Relaxed structures from a DFT study of the reaction Si2H6(g) → Si2H5* + H* (dissociative adsorption) at the two atoms of one dimer (bare Si and bare Si) on clean Si(001)-2×1, with one Sb atom just under the site

They can include metastable forms and reference structures, such as a clean host or a free molecule. Learned potentials proposed many of the starting structures, and made any amorphous part.

A slab (H32SbSi111, net moment 1 μB), relaxed in r2SCAN+rVV10 with the first 64 atoms held:
144
Lattice="15.3748 0 0 0 15.3748 0 0 0 27.5" pbc="T T F"
H 1.922 0.789 6
H 5.766 0.789 6
H 9.609 0.789 6
H 13.453 0.789 6
H 1.922 3.055 6
H 5.766 3.055 6
H 9.609 3.055 6
H 13.453 3.055 6
H 1.922 4.633 6
H 5.766 4.633 6
H 9.609 4.633 6
H 13.453 4.633 6
H 1.922 6.899 6
H 5.766 6.899 6
H 9.609 6.899 6
H 13.453 6.899 6
H 1.922 8.476 6
H 5.766 8.476 6
H 9.609 8.476 6
H 13.453 8.476 6
H 1.922 10.742 6
H 5.766 10.742 6
H 9.609 10.742 6
H 13.453 10.742 6
H 1.922 12.32 6
H 5.766 12.32 6
H 9.609 12.32 6
H 13.453 12.32 6
H 1.922 14.586 6
H 5.766 14.586 6
H 9.609 14.586 6
H 13.453 14.586 6
Si 1.922 1.922 6.968
Si 5.766 1.922 6.968
Si 9.609 1.922 6.968
Si 13.453 1.922 6.968
Si 1.922 5.766 6.968
Si 5.766 5.766 6.968
Si 9.609 5.766 6.968
Si 13.453 5.766 6.968
Si 1.922 9.609 6.968
Si 5.766 9.609 6.968
Si 9.609 9.609 6.968
Si 13.453 9.609 6.968
Si 1.922 13.453 6.968
Si 5.766 13.453 6.968
Si 9.609 13.453 6.968
Si 13.453 13.453 6.968
Si 0 1.922 8.327
Si 3.844 1.922 8.327
Si 7.687 1.922 8.327
Si 11.531 1.922 8.327
Si 0 5.766 8.327
Si 3.844 5.766 8.327
Si 7.687 5.766 8.327
Si 11.531 5.766 8.327
Si 0 9.609 8.327
Si 3.844 9.609 8.327
Si 7.687 9.609 8.327
Si 11.531 9.609 8.327
Si 0 13.453 8.327
Si 3.844 13.453 8.327
Si 7.687 13.453 8.327
Si 11.531 13.453 8.327
Si 3.863 0 9.688
Si 7.632 0.001 9.687
Si 11.548 0 9.684
Si 15.316 0 9.679
Si 3.887 3.838 9.673
Si 7.668 3.845 9.684
Si 11.579 3.843 9.69
Si 15.345 3.843 9.681
Si 3.853 7.691 9.679
Si 7.639 7.685 9.689
Si 11.558 7.69 9.679
Si 15.312 7.689 9.679
Si 3.914 11.53 9.684
Si 7.679 11.53 9.69
Si 11.59 11.531 9.687
Si 15.364 11.533 9.683
Si 1.893 0 10.943
Si 1.936 3.841 10.937
Si 1.889 7.695 10.942
Si 9.601 7.708 10.949
Si 1.959 11.534 10.941
Si 9.622 3.828 10.965
Si 9.64 11.529 10.961
Si 9.586 15.371 10.95
Si 5.776 3.809 11.118
Si 13.471 3.846 11.145
Si 5.733 7.715 11.127
Si 13.431 7.692 11.14
Si 5.802 11.525 11.146
Si 13.488 11.538 11.133
Si 5.741 15.368 11.145
Si 13.43 15.372 11.132
Si 9.705 5.778 12.236
Si 1.917 1.924 12.267
Si 9.614 1.908 12.292
Si 1.883 5.765 12.253
Si 1.933 9.614 12.271
Si 9.639 9.611 12.295
Si 1.928 13.454 12.27
Si 9.616 13.454 12.278
Si 13.458 1.914 12.539
Si 5.595 5.752 12.453
Si 13.45 5.773 12.549
Si 13.471 9.619 12.537
Si 13.459 13.457 12.543
Si 5.76 1.914 12.563
Si 5.784 9.612 12.573
Si 5.773 13.446 12.554
Si 7.79 1.734 13.814
Si 0.102 1.811 13.803
Si 3.726 2.03 13.804
Si 11.444 2.005 13.803
Si 3.664 5.648 13.805
Si 11.44 5.694 13.821
Si 0.092 5.873 13.804
Si 0.114 9.507 13.798
Si 7.827 9.53 13.817
Si 3.746 9.72 13.811
Si 11.465 9.734 13.797
Si 3.744 13.344 13.806
Si 11.438 13.358 13.797
Si 0.109 13.559 13.799
Si 7.801 13.551 13.802
Sb 7.742 5.863 13.92
Si 0.974 3.84 14.539
Si 2.835 7.701 14.536
Si 0.994 11.533 14.538
Si 8.709 11.55 14.509
Si 2.85 15.369 14.533
Si 10.547 15.366 14.532
Si 8.801 3.646 14.603
Si 10.631 7.735 14.595
Si 10.922 11.546 15.248
Si 3.197 3.835 15.277
Si 11.01 3.832 15.277
Si 0.615 7.69 15.26
Si 3.218 11.534 15.268
Si 8.327 15.328 15.286
Si 0.628 15.371 15.26
Si 8.429 7.886 15.47

A slab (H38SbSi113, net moment 1 μB), relaxed in r2SCAN+rVV10 with the first 64 atoms held:
152
Lattice="15.3748 0 0 0 15.3748 0 0 0 27.5" pbc="T T F"
H 1.922 0.789 6
H 5.766 0.789 6
H 9.609 0.789 6
H 13.453 0.789 6
H 1.922 3.055 6
H 5.766 3.055 6
H 9.609 3.055 6
H 13.453 3.055 6
H 1.922 4.633 6
H 5.766 4.633 6
H 9.609 4.633 6
H 13.453 4.633 6
H 1.922 6.899 6
H 5.766 6.899 6
H 9.609 6.899 6
H 13.453 6.899 6
H 1.922 8.476 6
H 5.766 8.476 6
H 9.609 8.476 6
H 13.453 8.476 6
H 1.922 10.742 6
H 5.766 10.742 6
H 9.609 10.742 6
H 13.453 10.742 6
H 1.922 12.32 6
H 5.766 12.32 6
H 9.609 12.32 6
H 13.453 12.32 6
H 1.922 14.586 6
H 5.766 14.586 6
H 9.609 14.586 6
H 13.453 14.586 6
Si 1.922 1.922 6.968
Si 5.766 1.922 6.968
Si 9.609 1.922 6.968
Si 13.453 1.922 6.968
Si 1.922 5.766 6.968
Si 5.766 5.766 6.968
Si 9.609 5.766 6.968
Si 13.453 5.766 6.968
Si 1.922 9.609 6.968
Si 5.766 9.609 6.968
Si 9.609 9.609 6.968
Si 13.453 9.609 6.968
Si 1.922 13.453 6.968
Si 5.766 13.453 6.968
Si 9.609 13.453 6.968
Si 13.453 13.453 6.968
Si 0 1.922 8.327
Si 3.844 1.922 8.327
Si 7.687 1.922 8.327
Si 11.531 1.922 8.327
Si 0 5.766 8.327
Si 3.844 5.766 8.327
Si 7.687 5.766 8.327
Si 11.531 5.766 8.327
Si 0 9.609 8.327
Si 3.844 9.609 8.327
Si 7.687 9.609 8.327
Si 11.531 9.609 8.327
Si 0 13.453 8.327
Si 3.844 13.453 8.327
Si 7.687 13.453 8.327
Si 11.531 13.453 8.327
Si 3.859 0 9.689
Si 7.63 0.001 9.689
Si 11.551 0.001 9.688
Si 15.323 0 9.685
Si 3.881 3.838 9.677
Si 7.665 3.845 9.684
Si 11.586 3.843 9.688
Si 15.349 3.843 9.682
Si 3.849 7.692 9.675
Si 7.629 7.685 9.68
Si 11.566 7.69 9.674
Si 15.322 7.689 9.681
Si 3.902 11.529 9.689
Si 7.672 11.532 9.688
Si 11.594 11.53 9.685
Si 15.365 11.531 9.684
Si 9.597 7.711 10.921
Si 9.638 11.533 10.948
Si 1.898 -0.001 10.958
Si 9.585 0.001 10.954
Si 1.933 3.836 10.95
Si 9.625 3.83 10.956
Si 1.896 7.694 10.95
Si 1.95 11.531 10.957
Si 5.776 3.807 11.119
Si 13.474 3.843 11.144
Si 5.728 7.717 11.12
Si 13.436 7.692 11.138
Si 5.796 11.528 11.144
Si 13.487 11.537 11.135
Si 5.739 15.369 11.145
Si 13.433 15.372 11.138
Si 9.699 5.787 12.212
Si 1.922 1.921 12.281
Si 9.618 1.918 12.301
Si 1.891 5.766 12.254
Si 1.929 9.608 12.281
Si 9.623 9.61 12.267
Si 1.928 13.451 12.28
Si 9.621 13.452 12.279
Si 5.588 5.757 12.444
Si 13.468 1.916 12.544
Si 13.46 5.771 12.545
Si 13.473 9.617 12.537
Si 13.466 13.453 12.548
Si 5.752 1.912 12.564
Si 5.776 9.61 12.564
Si 5.763 13.447 12.553
Si 7.782 1.74 13.816
Si 0.108 1.815 13.808
Si 3.727 2.025 13.815
Si 11.454 2.01 13.811
Si 3.668 5.646 13.804
Si 11.429 5.696 13.794
Si 0.104 5.864 13.793
Si 0.112 9.512 13.803
Si 7.821 9.516 13.804
Si 3.746 9.718 13.809
Si 11.437 9.727 13.763
Si 3.74 13.349 13.809
Si 11.444 13.351 13.803
Si 7.796 13.543 13.796
Si 0.112 13.556 13.805
Sb 7.74 5.875 13.902
Si 0.977 3.84 14.536
Si 2.865 7.697 14.526
Si 0.988 11.534 14.536
Si 8.705 11.538 14.512
Si 2.863 15.37 14.54
Si 8.784 3.656 14.624
Si 10.558 15.365 14.555
Si 10.669 7.736 14.714
Si 0.642 7.683 15.238
Si 10.923 11.523 15.243
Si 3.201 3.837 15.281
Si 11.004 3.852 15.267
Si 3.211 11.533 15.26
Si 8.328 15.325 15.275
Si 0.639 15.372 15.255
Si 8.374 7.886 15.49
H 11.327 7.598 16.345
H 13.303 8.995 16.296
H 13.984 5.249 16.45
Si 12.595 8.026 17.158
Si 13.665 6.01 17.682
H 11.977 8.709 18.32
H 12.717 5.237 18.523
H 14.891 6.32 18.454

A slab (H38SbSi113, net moment 1 μB), relaxed in r2SCAN+rVV10 with the first 64 atoms held:
152
Lattice="15.3748 0 0 0 15.3748 0 0 0 27.5" pbc="T T F"
H 1.922 0.789 6
H 5.766 0.789 6
H 9.609 0.789 6
H 13.453 0.789 6
H 1.922 3.055 6
H 5.766 3.055 6
H 9.609 3.055 6
H 13.453 3.055 6
H 1.922 4.633 6
H 5.766 4.633 6
H 9.609 4.633 6
H 13.453 4.633 6
H 1.922 6.899 6
H 5.766 6.899 6
H 9.609 6.899 6
H 13.453 6.899 6
H 1.922 8.476 6
H 5.766 8.476 6
H 9.609 8.476 6
H 13.453 8.476 6
H 1.922 10.742 6
H 5.766 10.742 6
H 9.609 10.742 6
H 13.453 10.742 6
H 1.922 12.32 6
H 5.766 12.32 6
H 9.609 12.32 6
H 13.453 12.32 6
H 1.922 14.586 6
H 5.766 14.586 6
H 9.609 14.586 6
H 13.453 14.586 6
Si 1.922 1.922 6.968
Si 5.766 1.922 6.968
Si 9.609 1.922 6.968
Si 13.453 1.922 6.968
Si 1.922 5.766 6.968
Si 5.766 5.766 6.968
Si 9.609 5.766 6.968
Si 13.453 5.766 6.968
Si 1.922 9.609 6.968
Si 5.766 9.609 6.968
Si 9.609 9.609 6.968
Si 13.453 9.609 6.968
Si 1.922 13.453 6.968
Si 5.766 13.453 6.968
Si 9.609 13.453 6.968
Si 13.453 13.453 6.968
Si 0 1.922 8.327
Si 3.844 1.922 8.327
Si 7.687 1.922 8.327
Si 11.531 1.922 8.327
Si 0 5.766 8.327
Si 3.844 5.766 8.327
Si 7.687 5.766 8.327
Si 11.531 5.766 8.327
Si 0 9.609 8.327
Si 3.844 9.609 8.327
Si 7.687 9.609 8.327
Si 11.531 9.609 8.327
Si 0 13.453 8.327
Si 3.844 13.453 8.327
Si 7.687 13.453 8.327
Si 11.531 13.453 8.327
Si 3.86 0.001 9.689
Si 7.631 0 9.692
Si 11.549 0 9.688
Si 15.322 -0.001 9.684
Si 3.883 3.839 9.679
Si 7.665 3.846 9.687
Si 11.584 3.843 9.688
Si 15.35 3.843 9.682
Si 3.851 7.69 9.675
Si 7.628 7.684 9.681
Si 11.564 7.689 9.673
Si 15.321 7.688 9.678
Si 3.906 11.53 9.688
Si 7.668 11.532 9.688
Si 11.592 11.531 9.683
Si 15.367 11.533 9.681
Si 1.896 7.688 10.945
Si 9.596 7.709 10.923
Si 9.635 11.537 10.945
Si 9.586 -0.001 10.959
Si 1.933 3.836 10.952
Si 9.625 3.832 10.961
Si 1.953 11.532 10.951
Si 1.897 15.371 10.955
Si 5.775 3.813 11.127
Si 13.475 3.842 11.142
Si 5.728 7.715 11.124
Si 13.436 7.691 11.132
Si 13.489 11.541 11.127
Si 5.739 15.371 11.148
Si 13.431 15.37 11.136
Si 5.795 11.525 11.15
Si 9.698 5.789 12.221
Si 1.921 1.918 12.279
Si 9.62 1.917 12.3
Si 1.884 5.764 12.26
Si 1.935 9.605 12.267
Si 9.616 9.614 12.257
Si 1.927 13.45 12.28
Si 9.624 13.449 12.286
Si 13.468 1.914 12.541
Si 5.589 5.762 12.461
Si 13.459 5.77 12.54
Si 13.477 9.621 12.52
Si 13.465 13.453 12.547
Si 5.754 1.915 12.569
Si 5.773 9.605 12.573
Si 5.76 13.448 12.556
Si 11.442 9.732 13.733
Si 7.788 1.748 13.818
Si 0.107 1.809 13.807
Si 3.726 2.023 13.815
Si 11.455 2.007 13.807
Si 3.658 5.656 13.817
Si 11.437 5.693 13.796
Si 0.092 5.867 13.803
Si 0.117 9.508 13.778
Si 7.824 9.513 13.804
Si 3.735 9.713 13.815
Si 3.737 13.345 13.813
Si 11.448 13.347 13.81
Si 7.793 13.549 13.798
Si 0.11 13.557 13.804
Sb 7.748 5.88 13.923
Si 0.967 3.838 14.54
Si 2.828 7.701 14.548
Si 0.984 11.53 14.527
Si 8.692 11.54 14.507
Si 2.857 15.368 14.543
Si 8.798 3.659 14.631
Si 10.563 15.363 14.555
Si 10.695 7.745 14.692
Si 10.913 11.508 15.232
Si 3.19 3.835 15.279
Si 11.022 3.847 15.268
Si 0.592 7.696 15.253
Si 3.202 11.529 15.269
Si 8.333 15.33 15.274
Si 0.631 15.369 15.264
Si 8.413 7.897 15.495
H 11.72 7.811 16.147
H 13.927 10.385 16.176
Si 12.049 8.236 17.612
Si 13.579 10.017 17.57
H 12.571 6.966 18.169
H 10.729 8.557 18.199
H 14.802 9.593 18.295
H 12.948 11.168 18.259

A slab (H38SbSi113, net moment 1 μB), relaxed in r2SCAN+rVV10 with the first 64 atoms held:
152
Lattice="15.3748 0 0 0 15.3748 0 0 0 27.5" pbc="T T F"
H 1.922 0.789 6
H 5.766 0.789 6
H 9.609 0.789 6
H 13.453 0.789 6
H 1.922 3.055 6
H 5.766 3.055 6
H 9.609 3.055 6
H 13.453 3.055 6
H 1.922 4.633 6
H 5.766 4.633 6
H 9.609 4.633 6
H 13.453 4.633 6
H 1.922 6.899 6
H 5.766 6.899 6
H 9.609 6.899 6
H 13.453 6.899 6
H 1.922 8.476 6
H 5.766 8.476 6
H 9.609 8.476 6
H 13.453 8.476 6
H 1.922 10.742 6
H 5.766 10.742 6
H 9.609 10.742 6
H 13.453 10.742 6
H 1.922 12.32 6
H 5.766 12.32 6
H 9.609 12.32 6
H 13.453 12.32 6
H 1.922 14.586 6
H 5.766 14.586 6
H 9.609 14.586 6
H 13.453 14.586 6
Si 1.922 1.922 6.968
Si 5.766 1.922 6.968
Si 9.609 1.922 6.968
Si 13.453 1.922 6.968
Si 1.922 5.766 6.968
Si 5.766 5.766 6.968
Si 9.609 5.766 6.968
Si 13.453 5.766 6.968
Si 1.922 9.609 6.968
Si 5.766 9.609 6.968
Si 9.609 9.609 6.968
Si 13.453 9.609 6.968
Si 1.922 13.453 6.968
Si 5.766 13.453 6.968
Si 9.609 13.453 6.968
Si 13.453 13.453 6.968
Si 0 1.922 8.327
Si 3.844 1.922 8.327
Si 7.687 1.922 8.327
Si 11.531 1.922 8.327
Si 0 5.766 8.327
Si 3.844 5.766 8.327
Si 7.687 5.766 8.327
Si 11.531 5.766 8.327
Si 0 9.609 8.327
Si 3.844 9.609 8.327
Si 7.687 9.609 8.327
Si 11.531 9.609 8.327
Si 0 13.453 8.327
Si 3.844 13.453 8.327
Si 7.687 13.453 8.327
Si 11.531 13.453 8.327
Si 3.862 0.001 9.689
Si 7.632 0.001 9.691
Si 11.551 0 9.688
Si 15.323 0 9.683
Si 3.882 3.838 9.677
Si 7.666 3.845 9.685
Si 11.585 3.843 9.688
Si 15.349 3.843 9.682
Si 3.847 7.691 9.677
Si 7.628 7.684 9.681
Si 11.563 7.69 9.675
Si 15.319 7.689 9.679
Si 3.905 11.529 9.688
Si 7.671 11.531 9.687
Si 11.593 11.53 9.685
Si 15.365 11.532 9.683
Si 1.933 3.837 10.949
Si 9.595 7.71 10.924
Si 9.636 11.533 10.948
Si 9.587 -0.001 10.958
Si 9.625 3.829 10.958
Si 1.891 7.693 10.951
Si 1.952 11.531 10.952
Si 1.898 15.373 10.953
Si 5.776 3.808 11.121
Si 13.475 3.843 11.144
Si 5.727 7.716 11.122
Si 13.435 7.692 11.136
Si 5.796 11.527 11.146
Si 13.488 11.537 11.133
Si 5.742 15.37 11.147
Si 13.434 15.373 11.135
Si 9.696 5.785 12.214
Si 1.922 1.92 12.277
Si 9.623 1.916 12.301
Si 1.884 5.764 12.258
Si 1.926 9.611 12.279
Si 9.616 9.612 12.265
Si 9.624 13.449 12.282
Si 1.93 13.452 12.277
Si 5.587 5.758 12.45
Si 13.469 1.916 12.543
Si 13.459 5.772 12.544
Si 13.474 9.617 12.534
Si 13.471 13.455 12.544
Si 5.756 1.914 12.567
Si 5.773 9.608 12.568
Si 5.765 13.447 12.554
Si 7.791 1.743 13.815
Si 0.109 1.809 13.806
Si 3.727 2.027 13.812
Si 11.457 2.012 13.809
Si 3.662 5.649 13.81
Si 11.43 5.693 13.791
Si 0.096 5.866 13.806
Si 0.11 9.509 13.805
Si 7.818 9.517 13.808
Si 3.74 9.718 13.812
Si 11.436 9.729 13.751
Si 3.741 13.347 13.808
Si 11.451 13.355 13.798
Si 7.797 13.543 13.798
Si 0.116 13.558 13.804
Sb 7.741 5.87 13.908
Si 0.974 3.837 14.537
Si 2.843 7.699 14.532
Si 0.989 11.533 14.538
Si 8.701 11.539 14.514
Si 2.859 15.37 14.538
Si 8.793 3.656 14.629
Si 10.569 15.367 14.554
Si 10.673 7.736 14.698
Si 10.928 11.528 15.234
Si 3.196 3.836 15.281
Si 11.015 3.852 15.269
Si 0.622 7.686 15.257
Si 3.214 11.533 15.265
Si 8.339 15.327 15.271
Si 0.635 15.37 15.265
Si 8.386 7.883 15.484
H 11.453 7.595 16.283
H 13.244 9.217 16.422
Si 12.311 8.449 17.274
H 9.535 9.876 17.883
H 13.026 7.361 17.985
Si 10.811 9.668 18.601
H 11.446 10.959 18.954
H 10.567 8.869 19.829

A slab (H38SbSi113, net moment 1 μB), relaxed in r2SCAN+rVV10 with the first 64 atoms held:
152
Lattice="15.3748 0 0 0 15.3748 0 0 0 27.5" pbc="T T F"
H 1.922 0.789 6
H 5.766 0.789 6
H 9.609 0.789 6
H 13.453 0.789 6
H 1.922 3.055 6
H 5.766 3.055 6
H 9.609 3.055 6
H 13.453 3.055 6
H 1.922 4.633 6
H 5.766 4.633 6
H 9.609 4.633 6
H 13.453 4.633 6
H 1.922 6.899 6
H 5.766 6.899 6
H 9.609 6.899 6
H 13.453 6.899 6
H 1.922 8.476 6
H 5.766 8.476 6
H 9.609 8.476 6
H 13.453 8.476 6
H 1.922 10.742 6
H 5.766 10.742 6
H 9.609 10.742 6
H 13.453 10.742 6
H 1.922 12.32 6
H 5.766 12.32 6
H 9.609 12.32 6
H 13.453 12.32 6
H 1.922 14.586 6
H 5.766 14.586 6
H 9.609 14.586 6
H 13.453 14.586 6
Si 1.922 1.922 6.968
Si 5.766 1.922 6.968
Si 9.609 1.922 6.968
Si 13.453 1.922 6.968
Si 1.922 5.766 6.968
Si 5.766 5.766 6.968
Si 9.609 5.766 6.968
Si 13.453 5.766 6.968
Si 1.922 9.609 6.968
Si 5.766 9.609 6.968
Si 9.609 9.609 6.968
Si 13.453 9.609 6.968
Si 1.922 13.453 6.968
Si 5.766 13.453 6.968
Si 9.609 13.453 6.968
Si 13.453 13.453 6.968
Si 0 1.922 8.327
Si 3.844 1.922 8.327
Si 7.687 1.922 8.327
Si 11.531 1.922 8.327
Si 0 5.766 8.327
Si 3.844 5.766 8.327
Si 7.687 5.766 8.327
Si 11.531 5.766 8.327
Si 0 9.609 8.327
Si 3.844 9.609 8.327
Si 7.687 9.609 8.327
Si 11.531 9.609 8.327
Si 0 13.453 8.327
Si 3.844 13.453 8.327
Si 7.687 13.453 8.327
Si 11.531 13.453 8.327
Si 3.887 0 9.699
Si 7.662 -0.001 9.705
Si 11.562 0 9.687
Si 15.327 -0.001 9.678
Si 3.887 3.84 9.672
Si 7.666 3.849 9.688
Si 11.577 3.842 9.691
Si 15.339 3.842 9.691
Si 3.861 7.691 9.683
Si 7.633 7.682 9.683
Si 11.555 7.687 9.677
Si 15.318 7.686 9.671
Si 3.896 11.531 9.676
Si 7.647 11.532 9.673
Si 11.572 11.533 9.685
Si 15.352 11.534 9.684
Si 1.906 0.001 10.94
Si 1.938 3.838 10.939
Si 1.892 7.69 10.935
Si 9.593 7.69 10.939
Si 1.947 11.534 10.94
Si 9.601 11.541 10.93
Si 9.623 0.006 10.984
Si 9.623 3.83 10.965
Si 13.447 0 11.131
Si 5.768 3.816 11.119
Si 5.743 7.719 11.138
Si 13.438 7.678 11.122
Si 5.773 11.534 11.131
Si 13.467 11.547 11.132
Si 5.775 0.003 11.167
Si 13.46 3.833 11.158
Si 9.706 5.772 12.247
Si 9.554 9.618 12.225
Si 1.931 1.921 12.274
Si 9.645 1.926 12.318
Si 1.889 5.765 12.253
Si 1.921 9.609 12.263
Si 9.616 13.438 12.29
Si 1.93 13.455 12.27
Si 5.624 5.762 12.469
Si 13.473 9.612 12.501
Si 5.8 1.929 12.582
Si 13.45 1.903 12.56
Si 13.45 5.769 12.55
Si 5.774 9.63 12.564
Si 5.787 13.44 12.559
Si 13.453 13.46 12.551
Si 11.408 9.599 13.655
Si 0.107 1.804 13.8
Si 11.439 1.855 13.827
Si 3.751 2.038 13.806
Si 7.835 2.02 13.847
Si 3.675 5.656 13.804
Si 11.439 5.745 13.826
Si 0.094 5.871 13.801
Si 0.102 9.505 13.79
Si 3.735 9.728 13.804
Si 7.819 9.744 13.793
Si 3.75 13.346 13.8
Si 7.808 13.314 13.827
Si 11.428 13.535 13.811
Si 0.108 13.569 13.798
Sb 7.775 5.646 13.932
Si 2.871 0.004 14.535
Si 0.978 3.836 14.536
Si 2.833 7.706 14.532
Si 0.983 11.537 14.526
Si 8.694 15.345 14.515
Si 10.58 11.533 14.699
Si 10.756 3.796 14.95
Si 10.841 7.738 14.973
Si 8.444 7.869 15.059
Si 10.907 15.366 15.212
Si 0.647 -0.001 15.262
Si 3.2 3.842 15.272
Si 0.609 7.693 15.258
Si 3.203 11.538 15.26
Si 8.27 11.518 15.324
Si 8.399 3.653 15.536
H 13.57 10.755 16.122
H 11.268 11.368 16.36
H 7.96 7.843 16.47
Si 12.4 10.501 17.002
Si 11.76 8.239 17.075
H 13.017 7.493 17.353
H 10.818 8.051 18.208
H 12.583 11.191 18.304

A slab (H38SbSi113, net moment 1 μB), relaxed in r2SCAN+rVV10 with the first 64 atoms held:
152
Lattice="15.3748 0 0 0 15.3748 0 0 0 27.5" pbc="T T F"
H 1.922 0.789 6
H 5.766 0.789 6
H 9.609 0.789 6
H 13.453 0.789 6
H 1.922 3.055 6
H 5.766 3.055 6
H 9.609 3.055 6
H 13.453 3.055 6
H 1.922 4.633 6
H 5.766 4.633 6
H 9.609 4.633 6
H 13.453 4.633 6
H 1.922 6.899 6
H 5.766 6.899 6
H 9.609 6.899 6
H 13.453 6.899 6
H 1.922 8.476 6
H 5.766 8.476 6
H 9.609 8.476 6
H 13.453 8.476 6
H 1.922 10.742 6
H 5.766 10.742 6
H 9.609 10.742 6
H 13.453 10.742 6
H 1.922 12.32 6
H 5.766 12.32 6
H 9.609 12.32 6
H 13.453 12.32 6
H 1.922 14.586 6
H 5.766 14.586 6
H 9.609 14.586 6
H 13.453 14.586 6
Si 1.922 1.922 6.968
Si 5.766 1.922 6.968
Si 9.609 1.922 6.968
Si 13.453 1.922 6.968
Si 1.922 5.766 6.968
Si 5.766 5.766 6.968
Si 9.609 5.766 6.968
Si 13.453 5.766 6.968
Si 1.922 9.609 6.968
Si 5.766 9.609 6.968
Si 9.609 9.609 6.968
Si 13.453 9.609 6.968
Si 1.922 13.453 6.968
Si 5.766 13.453 6.968
Si 9.609 13.453 6.968
Si 13.453 13.453 6.968
Si 0 1.922 8.327
Si 3.844 1.922 8.327
Si 7.687 1.922 8.327
Si 11.531 1.922 8.327
Si 0 5.766 8.327
Si 3.844 5.766 8.327
Si 7.687 5.766 8.327
Si 11.531 5.766 8.327
Si 0 9.609 8.327
Si 3.844 9.609 8.327
Si 7.687 9.609 8.327
Si 11.531 9.609 8.327
Si 0 13.453 8.327
Si 3.844 13.453 8.327
Si 7.687 13.453 8.327
Si 11.531 13.453 8.327
Si 3.874 0.003 9.696
Si 7.648 0.003 9.699
Si 11.546 -0.001 9.692
Si 15.317 -0.001 9.681
Si 3.891 3.84 9.674
Si 7.667 3.847 9.686
Si 11.579 3.842 9.686
Si 15.347 3.843 9.684
Si 3.853 7.691 9.679
Si 7.633 7.684 9.68
Si 11.559 7.688 9.677
Si 15.312 7.689 9.676
Si 3.9 11.53 9.677
Si 7.67 11.529 9.681
Si 11.585 11.53 9.686
Si 15.354 11.531 9.683
Si 1.897 0.001 10.942
Si 1.941 3.838 10.937
Si 1.888 7.69 10.938
Si 9.593 7.689 10.932
Si 1.949 11.532 10.939
Si 9.596 0.016 10.984
Si 9.625 3.82 10.957
Si 9.626 11.527 10.95
Si 5.774 3.818 11.124
Si 13.47 3.84 11.141
Si 5.736 7.71 11.125
Si 13.434 7.689 11.137
Si 5.787 11.533 11.127
Si 13.479 11.535 11.139
Si 13.433 15.368 11.138
Si 5.76 0.02 11.16
Si 9.7 5.766 12.221
Si 1.931 1.922 12.273
Si 9.613 1.929 12.328
Si 1.889 5.764 12.255
Si 1.924 9.61 12.266
Si 9.654 9.597 12.256
Si 9.647 13.445 12.281
Si 1.923 13.451 12.269
Si 13.468 1.915 12.542
Si 5.624 5.766 12.473
Si 13.45 5.765 12.541
Si 5.754 9.62 12.548
Si 13.457 9.615 12.541
Si 5.75 13.448 12.537
Si 5.801 1.938 12.595
Si 13.452 13.449 12.555
Si 0.111 1.808 13.801
Si 3.747 2.044 13.809
Si 11.459 1.951 13.802
Si 3.675 5.655 13.805
Si 11.428 5.761 13.787
Si 0.09 5.868 13.8
Si 0.106 9.505 13.794
Si 7.814 9.602 13.753
Si 3.732 9.729 13.813
Si 11.43 9.669 13.781
Si 3.734 13.347 13.805
Si 11.429 13.364 13.812
Si 7.777 13.495 13.779
Si 0.107 13.556 13.801
Si 7.835 2.044 13.861
Sb 7.785 5.663 13.926
Si 2.861 0.011 14.534
Si 0.98 3.839 14.54
Si 2.832 7.703 14.536
Si 0.988 11.529 14.544
Si 8.783 11.56 14.539
Si 8.505 0.039 14.851
Si 10.811 15.355 14.869
Si 10.73 3.844 14.96
Si 10.939 7.725 15.008
Si 8.544 7.832 15.108
Si 10.986 11.508 15.228
Si 3.202 3.845 15.281
Si 0.608 7.69 15.254
Si 3.215 11.539 15.277
Si 0.639 15.37 15.257
Si 8.367 3.685 15.538
H 13.85 10.135 16.405
H 7.98 7.835 16.487
H 12.889 6.422 17.053
Si 11.998 7.616 17.108
Si 13.285 9.51 17.632
H 10.997 7.378 18.184
H 12.459 10.518 18.341
H 14.41 9.1 18.513
